Relaxed point defects in Ca4ZrTi3Ge4O20 (P-1)

Each is one defect in a periodic cell, named by the atoms that it adds and removes. Nearby atoms may have rearranged, and its site needn't be the most stable one. Unless it was free, the lattice is the bulk crystal's, which may come from another functional.

Cr in place of one Ti atom (Ca12CrGe12O60Ti8Zr3, charge -1, atomic moments summing to 2.7 μB), loosely relaxed in HSE06:
96
Lattice="-6.3004 8.1065 -0.1263 7.1966 2.9324 7.4232 6.5007 5.0734 -7.2727" pbc="T T T"
O -0.102 11.495 -6.164
Ge 1.014 10.151 -5.963
O 5.64 6.136 -5.76
Ti 5.069 7.829 -5.431
O 3.2 7.177 -5.087
O 4.4 9.574 -5.04
O 3.936 12.218 -4.856
O 1.83 10.307 -4.409
Ca 5.674 4.93 -3.835
O 1.287 5.642 -3.778
Ti -3.053 10.638 -3.759
O 7.97 5.599 -3.683
Ti 3.639 10.605 -3.689
O 5.581 7.505 -3.512
Ca 1.203 8.215 -3.473
Ca 7.888 8.145 -3.399
O -1.249 10.943 -3.023
O 5.418 10.913 -2.927
O -3.349 9.042 -2.57
O 3.312 9.004 -2.471
O 2.477 3.579 -2.271
Ge -2.318 7.627 -2.331
O 2.85 11.647 -2.297
O 3.662 5.974 -2.197
Ge 4.359 7.606 -2.239
O 4.043 14.046 -2.223
Ge 11.026 7.58 -2.126
Ti 1.798 5.299 -1.876
Ti 2.182 13.346 -1.907
O -0.061 4.636 -1.57
O 6.623 4.59 -1.486
O 1.22 7.011 -1.519
Ge -0.426 11.1 -1.479
O 6.95 12.701 -1.497
O 7.892 6.969 -1.432
Ge 6.256 11.091 -1.39
O 7.345 9.731 -1.152
O 0.685 9.761 -1.248
O -1.549 7.755 -0.758
O 5.113 7.711 -0.658
O 11.769 7.694 -0.544
Ca 2.502 2.392 -0.306
Ca 2.886 10.442 -0.34
Ca 9.515 10.455 -0.238
O -1.926 3.159 -0.092
O 4.739 3.135 -0.001
Zr 0.352 8.082 -0.001
O 5.113 11.199 -0.031
O 2.665 12.968 0.033
O 2.285 4.896 0.059
Zr 7.036 8.038 0.059
O 9.343 12.935 0.117
Ca -2.144 5.67 0.24
Ca 4.929 13.708 0.318
Ca 4.513 5.666 0.4
O -4.369 8.449 0.609
O 2.28 8.394 0.705
O 8.944 8.375 0.792
O 0.046 6.367 1.175
O 6.723 6.341 1.275
Ge 1.152 5.029 1.419
O 0.421 3.424 1.539
Ge 7.829 5 1.515
O -0.499 9.131 1.482
O 0.789 11.504 1.509
O 6.186 9.1 1.565
O 7.453 11.486 1.611
Ti 5.596 10.821 1.908
Ti 5.218 2.785 1.961
Ge -3.612 8.541 2.183
O 3.741 10.135 2.22
O 3.361 2.075 2.293
O 4.567 4.455 2.32
Ge 3.031 8.503 2.294
O 4.924 12.541 2.29
Ge 9.706 8.474 2.368
O 4.085 7.103 2.503
O 10.753 7.077 2.601
O 1.978 5.173 2.955
O 8.653 5.158 3.055
Ca 6.158 7.931 3.533
Ca -0.457 7.979 3.465
O 1.815 8.626 3.555
O -0.565 10.518 3.734
Ti 3.752 5.525 3.757
O 6.105 10.486 3.812
Ca 1.751 11.128 3.849
O 5.598 5.793 4.424
O 3.463 3.888 4.908
O 3.015 6.499 5.052
O 4.221 8.922 5.121
Cr 2.34 8.258 5.454
O 1.741 10.018 5.811
Ge 6.404 5.959 5.973
O 7.529 4.641 6.217
Zr 0.927 11.022 7.266
